Relaxed structures from a DFT study of a Ga dangling bond (backed by two As and one O) near the interface of Al2O3 on Ga-terminated GaAs(001)

They can include metastable forms and reference structures, such as a clean host or a free molecule. Learned potentials proposed many of the starting structures, and made any amorphous part.

A reaction's end (Al56As48Ga56H3O96, net moment 1 μB), relaxed in r2SCAN:
259
Lattice="11.3358 0 0 0 11.3358 0 -0.0466 0.1965 31.2178" pbc="T T T"
Ga 8.671 8.698 0.17
Ga 2.588 8.831 0.247
Ga 8.17 2.753 0.283
O 1.71 4.074 0.271
Ga 5.799 5.522 0.333
Ga 0.141 11.263 0.311
Ga 5.278 0.485 0.506
Ga 2.867 2.908 0.99
As 9.819 4.31 1.389
As 1.264 7.17 1.478
As 7.064 7.285 1.491
As 4.106 10.075 1.714
As 9.894 10.08 1.734
As 1.336 1.343 1.916
As 6.963 1.481 1.893
As 4.363 4.463 1.95
Ga 8.462 5.764 2.913
Ga 11.226 2.988 2.982
Ga 2.695 5.865 3.034
Ga 5.614 8.63 3.002
Ga 11.297 8.56 3.044
Ga 8.454 0.065 3.196
Ga 2.784 0.031 3.298
Ga 5.697 2.998 3.329
As 1.325 4.377 4.441
As 9.846 7.157 4.435
As 9.845 1.594 4.497
As 4.161 7.256 4.452
As 6.998 9.988 4.526
As 4.196 1.541 4.603
As 7.131 4.468 4.561
As 1.316 9.95 4.578
Ga 11.255 0.135 5.897
Ga 2.732 2.981 5.924
Ga 5.589 5.843 5.88
Ga 11.265 5.784 5.886
Ga 8.443 8.57 5.896
Ga 5.621 0.115 5.965
Ga 8.473 2.988 5.957
Ga 2.782 8.606 5.96
As 1.328 1.542 7.335
As 7.031 1.569 7.341
As 4.182 4.41 7.298
As 1.342 7.195 7.333
As 7.001 7.217 7.343
As 9.844 10.041 7.299
As 9.873 4.396 7.358
As 4.181 10.047 7.356
Ga 8.448 0.132 8.722
Ga 5.588 2.995 8.729
Ga 2.772 5.802 8.735
Ga 8.423 5.797 8.749
Ga 11.275 8.651 8.733
Ga 2.757 0.129 8.75
Ga 11.256 2.959 8.758
Ga 5.603 8.651 8.764
As 4.175 1.567 10.13
As 1.348 4.388 10.124
As 9.837 7.243 10.135
As 7.031 10.085 10.143
As 9.831 1.541 10.169
As 7.003 4.394 10.178
As 4.164 7.241 10.157
As 1.346 10.057 10.191
Ga 5.625 0.182 11.539
Ga 2.726 2.957 11.525
Ga 11.275 5.825 11.513
Ga 11.261 0.156 11.598
Ga 8.396 2.94 11.592
Ga 5.588 5.854 11.568
Ga 2.766 8.633 11.623
Ga 8.434 8.667 11.555
As 4.13 4.393 12.886
As 9.877 4.387 12.904
As 1.329 1.599 13.004
As 1.311 7.188 13.008
As 6.995 7.304 12.979
As 4.239 10.109 12.951
As 9.851 10.051 12.997
As 6.962 1.567 13.06
Ga 8.448 5.811 14.237
Ga 2.836 0.198 14.332
Ga 8.424 0.104 14.415
Ga 5.442 3.038 14.39
Ga 11.266 3.072 14.427
Ga 2.73 5.699 14.369
Ga 11.259 8.641 14.434
Ga 5.634 8.763 14.463
As 6.928 4.549 15.626
As 4.086 7.25 15.638
As 1.498 10.048 15.702
As 9.828 1.598 15.771
As 9.794 7.131 15.777
As 4.002 1.69 15.862
As 1.329 4.408 15.979
As 7.123 10.09 16.006
Ga 0.134 0.244 16.941
Ga 8.173 2.972 16.914
Ga 5.697 0.44 17.084
Ga 5.693 6.202 17.1
Ga 2.656 8.408 17.219
Ga 0.057 6.073 17.321
Ga 8.367 8.283 17.365
Ga 2.295 2.745 17.623
O 0.944 7.702 17.847
O 6.839 1.889 17.884
H 4.975 4.381 17.863
H 5.656 2.921 18.006
O 6.72 7.561 17.969
O 1.218 1.263 18.165
O 4.821 3.455 18.227
O 10.965 10.558 18.388
O 8.587 3.747 18.49
O 4.651 11.261 18.461
O 3.864 8.5 18.561
O 9.597 8.17 18.796
O 11.104 5.129 18.908
Al 0.066 8.894 18.879
O 2.568 3.783 19.173
O 1.705 9.882 19.545
Al 7.434 2.323 19.592
Al 0.876 11.452 19.593
Al 9.899 3.827 19.688
Al 6.197 7.679 19.706
Al 3.35 9.432 19.928
Al 5.136 0.416 19.999
Al 1.185 4.707 20.008
Al 4.38 3.606 20.064
O 9.071 2.174 20.224
O 5.234 6.291 20.235
O 6.847 0.596 20.278
O 0.179 3.112 20.295
O 6.388 3.675 20.264
O 7.677 6.867 20.337
O 1.936 6.409 20.351
Al 9.192 7.718 20.539
O 4.354 1.916 20.636
O 11.191 8.428 20.649
O 6.141 9.247 20.559
Al 7.215 5.204 20.833
O 10.828 11.249 20.827
O 1.758 0.961 20.992
O 9.024 4.763 20.957
Al 3.62 6.476 20.99
O 4.063 10.764 21.072
O 3.714 8.278 21.23
O 8.779 9.32 21.211
O 3.585 4.601 21.3
Al 7.374 10.451 21.278
Al 9.705 1.128 21.39
Al 0.625 6.945 21.482
Al 0.866 2.318 21.683
O 0.325 5.158 21.678
Al 10.432 9.769 21.671
Al 3.331 1.01 21.768
O 9.944 7.024 22.131
Al 4.999 9.204 22.196
O 8.527 0.255 22.256
Al 9.979 5.179 22.449
O 10.742 1.882 22.626
O 6.813 5.241 22.572
O 2.175 2.802 22.785
O 3.585 6.422 22.944
O 6.424 10.312 22.869
Al 3.135 4.446 23.031
O 6.019 7.843 23.045
O 1.086 7.621 23.053
O 6.685 2.081 23.294
O 4.003 0.771 23.396
O 9.006 3.83 23.409
Al 5.437 6.143 23.373
O 10.804 9.691 23.377
Al 7.2 3.785 23.539
O 3.71 9.344 23.594
O 4.755 4.294 23.694
Al 7.651 0.344 23.797
Al 2.707 7.812 23.768
Al 10.672 7.53 23.875
Al 9.847 2.44 24.06
O 10.701 5.743 24.07
Al 7.111 8.857 24.079
O 1.524 0.7 24.249
Al 5.319 1.582 24.264
O 8.255 10.153 24.544
Al 0.412 10.688 24.516
Al 3.098 10.844 24.46
Al 1.588 2.584 24.609
O 2.142 4.407 24.572
O 8.817 7.771 24.704
O 8.775 1.36 24.888
O 11.199 3.052 24.988
O 5.319 6.257 25.124
O 1.778 9.729 25.095
O 6.427 0.477 25.234
O 6.851 4.185 25.212
O 4.686 2.598 25.534
Al 5.05 4.41 25.481
Al 10.899 4.757 25.459
O 2.369 7.164 25.476
Al 9.505 9.366 25.489
O 11.056 8.139 25.595
O 6.124 8.937 25.638
O 10.608 10.777 25.841
O 4.006 11.365 25.927
Al 2.292 5.437 26.024
Al 1.373 8.444 26.24
O 2.046 2.276 26.384
O 9.425 5.109 26.38
Al 5.877 7.318 26.372
Al 5.663 10.506 26.389
Al 7.796 1.146 26.455
Al 8.99 7.095 26.519
Al 3.709 1.686 26.618
Al 7.639 4.559 26.75
O 3.782 4.837 26.703
O 0.68 5.2 26.762
O 7.37 6.496 26.851
O 7.945 2.771 27.085
O 8.901 8.91 27.099
O 4.629 7.221 27.611
Al 10.547 11.075 27.57
O 6.693 11.479 27.636
O 9.088 0.674 27.843
Al 0.882 2.29 27.779
O 6.077 4.517 27.829
O 2.103 8.986 27.786
O 4.84 9.826 27.866
O 0.715 0.544 28.029
O 10.694 3.152 28.014
O 9.966 6.912 28.017
Al 10.413 5.168 28.132
O 4.368 1.656 28.229
Al 4.535 5.528 28.297
Al 3.762 8.523 28.417
Al 9.04 2.638 28.467
O 11.023 9.693 28.531
O 8.658 4.507 28.79
Al 9.671 8.543 28.775
Al 4.85 11.298 28.796
Al 1.436 10.342 28.926
O 1.879 2.833 29.128
O 3.089 5.362 29.199
Al 7.711 11.449 29.239
Al 6.981 4.867 29.316
O 3.037 11.28 29.31
Al 3.152 1.711 29.543
O 0.126 5.351 29.597
O 5.73 6.062 29.742
O 8.433 9.832 29.721
Al 1.732 4.567 29.814
O 8.3 1.842 29.913
O 3.55 8.477 30.101
O 6.027 11.444 30.109
H 10.795 0.965 30.389
O 9.794 7.724 30.485
O 1.184 10.142 30.715
O 6.904 4.228 30.947
O 3.952 1.978 31.066
Ga 10.875 6.265 31.149

A reaction's end (Al56As48Ga56H3O96, net moment 1 μB), relaxed in r2SCAN:
259
Lattice="11.3358 0 0 0 11.3358 0 -0.0466 0.1965 31.2178" pbc="T T T"
Ga 8.67 8.708 0.171
Ga 2.58 8.834 0.243
Ga 8.17 2.753 0.269
O 1.731 4.091 0.261
Ga 5.798 5.516 0.332
Ga 0.136 11.268 0.317
Ga 5.275 0.483 0.5
Ga 2.869 2.914 0.992
As 9.821 4.302 1.386
As 1.267 7.164 1.474
As 7.068 7.278 1.49
As 4.107 10.067 1.71
As 9.9 10.073 1.741
As 1.341 1.343 1.919
As 6.972 1.471 1.88
As 4.373 4.456 1.959
Ga 8.465 5.751 2.918
Ga 11.226 2.977 2.992
Ga 2.699 5.858 3.038
Ga 11.303 8.547 3.05
Ga 5.614 8.617 3.007
Ga 8.456 0.056 3.199
Ga 2.789 0.021 3.301
Ga 5.708 2.98 3.33
As 1.332 4.365 4.444
As 9.857 7.137 4.439
As 9.851 1.575 4.508
As 4.167 7.239 4.465
As 7.004 9.973 4.527
As 4.211 1.521 4.606
As 7.14 4.446 4.569
As 1.326 9.934 4.585
Ga 11.262 0.11 5.912
Ga 2.743 2.962 5.921
Ga 5.595 5.814 5.895
Ga 11.273 5.762 5.899
Ga 8.449 8.548 5.897
Ga 5.628 0.09 5.979
Ga 8.478 2.964 5.976
Ga 2.787 8.587 5.978
As 1.35 1.518 7.334
As 4.189 4.376 7.314
As 7.015 7.189 7.347
As 9.85 10.006 7.31
As 7.041 1.536 7.362
As 9.888 4.366 7.373
As 1.349 7.167 7.354
As 4.195 10.019 7.376
Ga 8.461 0.093 8.742
Ga 2.762 0.101 8.766
Ga 11.277 2.922 8.764
Ga 5.589 2.95 8.755
Ga 2.787 5.774 8.757
Ga 8.428 5.763 8.76
Ga 5.616 8.608 8.778
Ga 11.274 8.615 8.759
As 1.365 4.348 10.144
As 4.187 1.51 10.175
As 9.869 1.491 10.176
As 7.008 4.359 10.186
As 4.182 7.207 10.187
As 9.839 7.196 10.168
As 1.353 10.026 10.203
As 7.045 10.034 10.167
Ga 11.293 5.777 11.538
Ga 5.629 0.095 11.585
Ga 11.275 0.104 11.629
Ga 2.739 2.92 11.559
Ga 8.399 2.874 11.567
Ga 5.603 5.804 11.595
Ga 2.766 8.601 11.64
Ga 8.438 8.621 11.6
As 9.876 4.316 12.898
As 4.148 4.351 12.931
As 1.349 1.544 13.042
As 1.331 7.149 13.027
As 6.976 7.271 13.037
As 4.232 10.04 13.036
As 9.877 9.987 13.047
As 7.009 1.478 13.056
Ga 8.515 5.805 14.216
Ga 2.849 0.168 14.417
Ga 5.449 2.893 14.351
Ga 11.24 2.99 14.432
Ga 2.734 5.667 14.402
Ga 11.305 8.588 14.485
Ga 8.39 11.311 14.461
Ga 5.546 8.644 14.591
As 7.013 4.407 15.509
As 9.829 1.466 15.795
As 9.84 7.068 15.828
As 1.557 9.98 15.789
As 1.313 4.322 15.945
As 3.927 7.19 15.877
As 4.042 1.675 15.97
As 7.078 9.995 16.106
Ga 5.781 6.024 16.783
Ga 8.242 2.907 16.905
Ga 0.14 0.14 17.011
Ga 5.739 0.431 17.16
Ga 0.146 5.975 17.317
Ga 8.252 8.077 17.385
H 4.366 3.727 17.463
Ga 2.148 2.694 17.683
Ga 2.609 8.617 17.711
O 6.825 1.96 17.917
O 6.69 7.139 17.947
O 0.906 7.663 17.921
H 5.776 3.28 17.976
O 5.059 3.981 18.102
O 1.122 1.198 18.273
O 8.713 3.69 18.471
O 11.119 10.338 18.454
O 4.318 8.425 18.588
O 4.774 11.234 18.656
O 11.225 5.094 18.929
O 9.444 7.924 18.92
Al 11.098 8.644 18.855
O 2.656 3.927 19.028
O 2.31 9.977 19.236
Al 5.783 7.604 19.521
Al 7.559 2.435 19.565
Al 1.067 11.246 19.603
Al 10.03 3.88 19.697
Al 4.04 9.756 19.765
Al 4.34 4.05 19.986
Al 5.218 0.792 20.064
Al 1.345 4.77 20.124
O 4.866 6.025 20.061
O 6.474 3.754 20.195
O 6.934 0.747 20.285
O 9.155 2.302 20.328
O 1.878 6.605 20.295
O 0.315 3.181 20.383
O 7.296 6.896 20.419
O 6.088 9.314 20.4
O 4.333 2.231 20.618
Al 8.85 7.653 20.621
O 0.008 8.601 20.627
O 10.888 11.256 20.797
O 9.072 4.938 20.879
Al 7.267 5.188 20.855
O 1.846 0.874 21.021
Al 3.479 6.649 21.02
O 3.896 8.403 21.118
O 8.73 9.345 21.129
Al 7.335 10.494 21.192
O 4.296 11.019 21.154
O 3.132 4.672 21.279
Al 9.752 1.119 21.377
Al 0.595 7.08 21.439
Al 10.393 9.777 21.617
Al 0.906 2.215 21.684
O 0.323 5.303 21.677
Al 3.403 1.182 21.791
O 9.884 7.141 22.083
O 8.561 0.241 22.223
Al 5.034 9.262 22.236
Al 10.01 5.267 22.421
O 10.781 1.832 22.643
O 6.78 5.235 22.563
O 2.177 2.756 22.817
O 6.47 10.328 22.831
O 3.567 6.56 22.91
Al 3.005 4.481 23.032
O 1.061 7.685 23.045
O 6.047 7.875 23.041
O 6.68 2.115 23.264
O 9.031 3.855 23.322
O 10.75 9.688 23.349
O 3.997 0.856 23.437
Al 5.401 6.191 23.353
Al 7.235 3.8 23.522
O 4.649 4.378 23.637
O 3.721 9.408 23.573
Al 7.659 0.351 23.756
Al 2.662 7.915 23.803
Al 10.654 7.622 23.852
Al 9.852 2.46 24.018
O 10.649 5.826 24.05
Al 7.144 8.864 24.093
O 1.503 0.696 24.282
Al 5.337 1.622 24.273
Al 3.087 10.9 24.444
Al 0.39 10.677 24.483
Al 1.554 2.582 24.617
O 2.048 4.448 24.563
O 8.249 10.194 24.568
O 8.781 7.814 24.696
O 8.765 1.396 24.844
O 11.171 3.09 24.971
O 1.773 9.695 25.021
O 5.303 6.29 25.102
O 6.423 0.501 25.209
O 6.826 4.213 25.172
Al 5.016 4.454 25.428
Al 10.88 4.806 25.421
O 4.683 2.646 25.521
O 2.342 7.188 25.482
Al 9.486 9.395 25.512
O 11.027 8.176 25.591
O 6.115 8.962 25.626
O 10.614 10.789 25.833
O 3.991 11.396 25.928
Al 2.257 5.464 26.026
Al 1.345 8.469 26.24
O 9.399 5.135 26.345
Al 7.797 1.157 26.425
O 2.036 2.309 26.38
Al 5.862 7.343 26.358
Al 5.652 10.531 26.376
Al 8.969 7.108 26.514
Al 3.708 1.727 26.607
Al 7.614 4.575 26.727
O 3.761 4.864 26.664
O 0.64 5.237 26.751
O 7.347 6.512 26.832
O 7.932 2.786 27.048
O 8.878 8.921 27.105
O 4.617 7.24 27.597
Al 10.548 11.098 27.563
O 6.691 11.496 27.613
O 9.085 0.693 27.81
Al 0.872 2.309 27.78
O 6.056 4.531 27.806
O 2.094 9.023 27.764
O 4.831 9.846 27.852
O 0.711 0.563 28.025
O 10.682 3.169 27.998
O 9.952 6.925 28.006
Al 10.406 5.182 28.113
O 4.358 1.679 28.221
Al 4.515 5.544 28.275
Al 9.023 2.656 28.437
Al 3.75 8.543 28.401
O 11.015 9.707 28.517
O 8.635 4.52 28.755
Al 9.662 8.558 28.775
Al 4.833 11.316 28.785
Al 1.43 10.36 28.926
O 1.87 2.849 29.125
O 3.045 5.392 29.139
Al 7.699 11.461 29.224
Al 6.959 4.868 29.298
O 3.028 11.3 29.302
Al 3.145 1.729 29.541
O 0.107 5.354 29.591
O 5.696 6.048 29.736
O 8.43 9.848 29.717
Al 1.72 4.585 29.805
O 8.291 1.853 29.884
O 3.526 8.494 30.079
O 6.017 11.456 30.091
H 10.786 0.971 30.395
O 9.79 7.735 30.478
O 1.177 10.15 30.71
O 6.906 4.231 30.931
O 3.951 1.984 31.062
Ga 10.865 6.27 31.148

A reaction's end (Al56As48Ga56H3O96, net moment 1 μB), relaxed in r2SCAN:
259
Lattice="11.3358 0 0 0 11.3358 0 -0.0466 0.1965 31.2178" pbc="T T T"
Ga 8.669 8.706 0.175
Ga 2.582 8.827 0.239
Ga 8.171 2.75 0.271
O 1.727 4.081 0.273
Ga 5.801 5.508 0.338
Ga 0.138 11.258 0.325
Ga 5.276 0.473 0.497
Ga 2.87 2.903 0.997
As 9.83 4.289 1.385
As 1.277 7.149 1.476
As 7.078 7.261 1.497
As 4.119 10.047 1.707
As 9.909 10.055 1.75
As 1.351 1.324 1.925
As 6.982 1.451 1.878
As 4.382 4.436 1.964
Ga 8.475 5.728 2.918
Ga 11.233 2.957 2.992
Ga 2.706 5.835 3.041
Ga 5.623 8.595 3.008
Ga 11.312 8.524 3.052
Ga 8.463 0.034 3.203
Ga 5.719 2.954 3.329
Ga 2.8 11.33 3.298
As 1.347 4.332 4.448
As 9.871 7.106 4.441
As 9.866 1.546 4.51
As 4.181 7.208 4.467
As 7.018 9.94 4.532
As 4.228 1.486 4.604
As 7.156 4.413 4.568
As 1.342 9.903 4.585
Ga 11.279 0.076 5.91
Ga 2.762 2.92 5.921
Ga 11.287 5.728 5.899
Ga 5.611 5.776 5.892
Ga 8.465 8.509 5.901
Ga 5.644 0.054 5.98
Ga 8.494 2.931 5.975
Ga 2.801 8.552 5.978
As 1.375 1.469 7.337
As 4.213 4.326 7.311
As 7.036 7.139 7.349
As 9.875 9.962 7.308
As 7.064 1.494 7.361
As 9.909 4.325 7.374
As 1.37 7.125 7.353
As 4.215 9.977 7.376
Ga 2.805 5.717 8.746
Ga 8.484 11.38 8.736
Ga 5.614 2.901 8.756
Ga 11.312 2.884 8.758
Ga 8.453 5.715 8.769
Ga 5.636 8.56 8.773
Ga 11.295 8.568 8.761
Ga 2.786 11.384 8.776
As 1.391 4.304 10.149
As 9.916 1.436 10.155
As 4.215 1.459 10.176
As 7.039 4.297 10.194
As 4.207 7.138 10.167
As 9.865 7.148 10.172
As 1.385 9.957 10.213
As 7.076 9.975 10.155
Ga 8.476 2.824 11.549
Ga 2.774 2.874 11.558
Ga -0.017 5.734 11.551
Ga 5.63 5.757 11.594
Ga 2.795 8.506 11.637
Ga 8.459 8.565 11.603
Ga 5.654 11.361 11.57
Ga 11.313 11.391 11.631
As 4.17 4.315 12.927
As 9.908 4.271 12.905
As 7.096 1.393 12.994
As 1.389 1.498 13.038
As 7.004 7.212 13.039
As 4.284 9.917 12.996
As 9.915 9.928 13.037
As 1.359 7.079 13.06
Ga 5.636 2.92 14.232
Ga 8.522 5.737 14.233
Ga 2.882 11.375 14.329
Ga 11.278 2.947 14.44
Ga 2.788 5.623 14.467
Ga 0.006 8.559 14.509
Ga 8.454 11.249 14.469
Ga 5.551 8.528 14.623
As 4.42 1.398 15.638
As 7.021 4.401 15.556
As 9.851 1.442 15.781
As 9.856 7.011 15.821
As 1.582 9.98 15.809
As 3.965 7.124 15.944
As 1.338 4.263 15.971
As 7.142 9.87 16.091
Ga 8.253 2.869 16.896
Ga 0.163 0.167 17.018
Ga 5.62 5.758 17.026
H 3.444 2.076 17.099
Ga 5.911 0.329 17.208
Ga 0.169 5.958 17.327
Ga 8.217 7.938 17.359
Ga 2.611 8.617 17.729
Ga 2.15 2.771 17.835
O 6.93 1.848 17.899
H 5.581 3.542 17.916
O 0.891 7.674 17.916
O 6.65 7.081 17.954
O 4.988 4.282 18.117
O 1.063 1.256 18.302
O 8.73 3.69 18.444
O 11.118 10.355 18.442
O 4.311 8.458 18.605
O 4.796 11.26 18.622
Al 11.069 8.66 18.837
O 9.401 7.955 18.89
O 11.191 5.146 18.954
O 2.561 4.052 19.091
O 2.304 10.021 19.231
Al 7.557 2.449 19.548
Al 5.786 7.628 19.525
Al 1.047 11.278 19.609
Al 10.01 3.902 19.7
Al 4.03 9.794 19.779
Al 4.293 4.165 19.907
Al 5.192 0.863 20.024
O 4.849 6.108 20.104
O 6.513 3.765 20.2
Al 1.298 4.844 20.171
O 6.904 0.777 20.298
O 9.144 2.326 20.331
O 1.851 6.674 20.32
O 0.282 3.232 20.413
O 7.295 6.92 20.426
O 6.057 9.335 20.412
O 4.293 2.302 20.557
Al 8.842 7.685 20.616
O 11.286 8.626 20.614
O 10.87 11.282 20.793
O 9.072 4.97 20.883
Al 7.266 5.206 20.858
O 1.826 0.917 21.022
Al 3.452 6.71 21.054
O 3.843 8.474 21.148
O 8.699 9.377 21.117
O 4.282 11.092 21.123
Al 7.302 10.531 21.192
O 3.131 4.749 21.3
Al 9.738 1.148 21.38
Al 0.568 7.137 21.457
Al 10.355 9.815 21.616
Al 0.887 2.252 21.692
O 0.309 5.358 21.704
Al 3.396 1.246 21.764
O 9.863 7.179 22.096
O 8.55 0.261 22.225
Al 5.022 9.284 22.249
Al 9.991 5.303 22.43
O 6.774 5.267 22.569
O 10.768 1.849 22.653
O 2.162 2.8 22.817
O 6.452 10.359 22.837
O 3.56 6.617 22.941
Al 2.998 4.519 23.036
O 6.039 7.904 23.045
O 1.043 7.736 23.059
O 6.674 2.14 23.267
O 9.023 3.884 23.327
O 10.727 9.725 23.348
O 3.98 0.905 23.421
Al 5.391 6.221 23.356
Al 7.225 3.827 23.519
O 4.64 4.413 23.645
O 3.722 9.453 23.592
Al 7.646 0.382 23.756
Al 2.648 7.968 23.817
Al 10.635 7.656 23.86
Al 9.842 2.488 24.023
O 10.633 5.862 24.061
Al 7.135 8.891 24.096
O 1.491 0.73 24.285
Al 5.324 1.654 24.268
Al 3.073 10.945 24.434
Al 0.375 10.71 24.478
Al 1.547 2.616 24.618
O 2.04 4.481 24.571
O 8.234 10.225 24.576
O 8.769 7.845 24.703
O 8.755 1.423 24.849
O 11.164 3.119 24.972
O 1.759 9.723 25.014
O 5.307 6.315 25.109
O 6.41 0.531 25.211
O 6.821 4.233 25.174
Al 5.011 4.484 25.431
Al 10.877 4.834 25.424
O 4.675 2.677 25.522
O 2.331 7.222 25.493
Al 9.471 9.425 25.519
O 11.012 8.206 25.599
O 6.111 8.984 25.63
O 10.607 10.816 25.837
O 3.98 11.429 25.921
Al 2.253 5.497 26.03
Al 1.331 8.503 26.242
Al 7.786 1.18 26.425
O 2.03 2.336 26.382
O 9.397 5.153 26.354
Al 5.863 7.367 26.366
Al 5.639 10.556 26.365
Al 8.969 7.131 26.519
Al 3.702 1.756 26.607
Al 7.61 4.596 26.724
O 3.756 4.894 26.672
O 0.636 5.262 26.758
O 7.348 6.533 26.84
O 7.929 2.808 27.056
O 8.874 8.943 27.115
O 6.679 0.18 27.615
O 4.62 7.257 27.608
Al 10.544 11.116 27.567
O 9.074 0.704 27.814
Al 0.871 2.325 27.783
O 6.059 4.55 27.812
O 2.088 9.046 27.765
O 4.82 9.868 27.841
O 0.708 0.58 28.031
O 10.682 3.183 28.001
O 9.954 6.944 28.011
Al 10.41 5.2 28.115
O 4.354 1.699 28.222
Al 4.52 5.561 28.285
Al 9.022 2.675 28.443
Al 3.746 8.565 28.394
O 11.012 9.727 28.524
O 8.643 4.535 28.773
Al 9.662 8.574 28.78
Al 4.84 11.337 28.774
Al 1.429 10.378 28.928
O 1.868 2.857 29.133
O 3.065 5.385 29.17
Al 7.701 11.471 29.221
Al 6.965 4.878 29.304
O 3.03 11.311 29.303
Al 3.145 1.738 29.544
O 0.116 5.365 29.594
O 5.708 6.062 29.748
O 8.43 9.856 29.727
Al 1.725 4.588 29.818
O 8.294 1.861 29.887
O 3.525 8.495 30.073
O 6.018 11.462 30.088
H 10.78 0.966 30.412
O 9.794 7.74 30.483
O 1.182 10.149 30.712
O 6.904 4.225 30.934
O 3.954 1.979 31.067
Ga 10.866 6.273 31.149
